Crystal record: Ga2SSe2 (C2/m)

This crystal was built from Sc2SSe2 (C2/m; itself a constructed crystal) by replacing Sc by Ga.

Method
We optimised the atoms and lattice with plane-wave r2SCAN in VASP, keeping the symmetry. We then ran G0W0@r2SCAN (VASP) on the result. For comparison we relaxed it with PBEsol (VASP).

Computing times, on virtual CPUs of a shared AMD EPYC server
Method | k-points | One run
r2SCAN (VASP) | 5×5×4 | not given
r2SCAN (GPAW) | 5×5×4 | 6.4 min on 8 CPUs
PBEsol (VASP) | 5×5×4 | not given
rSCAN (GPAW) | 5×5×4 | 6.6 min on 2 CPUs
TASK (GPAW) | 5×5×4 | 4.1 min on 2 CPUs
CAM-B3LYP (VASP) | 3×3×3 | not given
HSE06 (VASP) | 3×3×3 | not given
G0W0@r2SCAN (VASP) | 3×3×2 | not given
evGW@r2SCAN (VASP) | 2×2×2 | not given
One run is the wall time to compute the 10-atom cell from scratch, at fixed geometry with those k-points, plus any analysis of its bands, orbitals and charges, which differs between methods.

The G0W0@r2SCAN k-mesh misses a band edge, which was reached by a step of 0.16 eV along the r2SCAN bands. The formation energy's elemental references include the S8 molecule.

Properties
Property | Method and value
Band gap (eV) | r2SCAN gives 0.57, G0W0@r2SCAN gives 1.07, PBEsol gives 0.10
Formation energy (eV/atom) | r2SCAN gives −0.560, PBEsol gives −0.474
Volume per atom (Å³) | r2SCAN gives 22.12, PBEsol gives 21.22
Harmonic-mean electron mass (m_e) | r2SCAN gives 0.425

In r2SCAN the gap is indirect; the valence edge is mainly Se p; the conduction edge is mainly Ga s and Se p. evGW@r2SCAN tends to overestimate gaps. The self-consistent evGW@r2SCAN in the program VASP gives a band gap of 1.21 eV. CAM-B3LYP typically makes a semiconductor's gap 2.5 eV too wide. The hybrid CAM-B3LYP in the program VASP disagrees on the band gap, giving 3.39 eV.

Stability
At 0 K, the machine-learned potential PET-MAD-S 1.6 finds almost no stiffness against one strain.

Structure
The crystal is monoclinic (C2/m). Its primitive cell in fractional coordinates:
a, b, c = 6.65, 6.65, 6.305 Å; α, β, γ = 98.26°, 98.26°, 123.64°
S 0.2538 0.2538 0.75
S 0.7462 0.7462 0.25
Ga 0 0 0
Ga 0.5 0.5 0.5
Ga 0.6287 0.3713 0
Ga 0.3713 0.6287 0
Se 0.1072 0.4173 0.2354
Se 0.8928 0.5827 0.7646
Se 0.5827 0.8928 0.7646
Se 0.4173 0.1072 0.2354